Relaxed point defects in Zr6N5 (C2/m)

Each is one defect in a periodic cell, named by the atoms that it adds and removes. Nearby atoms may have rearranged, and its site needn't be the most stable one. Unless it was free, the lattice is the bulk crystal's, which may come from another functional.

One N vacancy (N29Zr36), relaxed in r2SCAN:
65
Lattice="0 9.7394 0 -8.4496 -4.8697 -0.0031 -3.7804 0 10.5895" pbc="T T T"
N -5.626 3.241 0.014
N 0 3.274 0
N -2.821 4.87 0.004
N -5.626 6.499 0.014
N 0 6.465 0
Zr -7.524 -3.149 1.337
Zr -4.712 -1.675 1.311
Zr -7.45 0 1.276
Zr -1.821 0 1.292
Zr -4.712 1.675 1.311
Zr -7.524 3.149 1.337
Zr -1.894 3.169 1.297
Zr -4.656 4.87 1.277
Zr -1.894 6.57 1.297
N -6.568 -1.598 2.647
N -6.568 1.598 2.647
N -3.756 3.267 2.648
N -3.756 6.472 2.648
N -0.95 1.614 2.659
N -0.95 8.126 2.659
Zr -8.43 -1.682 3.983
Zr -5.712 0 4.021
Zr -8.43 1.682 3.983
Zr -2.799 1.674 3.988
Zr -5.617 3.188 3.992
Zr -8.508 4.87 3.967
Zr -2.894 4.87 4.014
Zr -5.617 6.552 3.992
Zr -2.799 8.065 3.988
N -4.703 -1.617 5.293
N -7.525 0 5.298
N -1.89 0 5.295
N -4.703 1.617 5.293
N -1.89 3.243 5.295
N -7.527 3.253 5.294
N -4.705 4.87 5.288
N -7.527 6.487 5.294
N -1.89 6.496 5.295
Zr -9.431 -3.195 6.598
Zr -6.613 -1.682 6.594
Zr -9.336 0 6.572
Zr -3.722 0 6.619
Zr -6.613 1.682 6.594
Zr -9.431 3.195 6.598
Zr -3.8 3.188 6.604
Zr -6.518 4.87 6.565
Zr -3.8 6.551 6.604
N -11.28 -3.256 7.928
N -8.474 -1.603 7.939
N -8.474 1.603 7.939
N -11.28 3.256 7.928
N -5.662 3.272 7.939
N -5.662 6.468 7.939
Zr -4.706 1.721 9.25
Zr -4.706 8.019 9.25
Zr -10.336 -1.701 9.29
Zr -7.575 0 9.31
Zr -10.336 1.701 9.29
Zr -7.518 3.195 9.275
Zr -10.409 4.87 9.295
Zr -4.78 4.87 9.311
Zr -7.518 6.545 9.275
N -6.605 -1.629 10.572
N -9.409 0 10.582
N -6.605 1.629 10.572
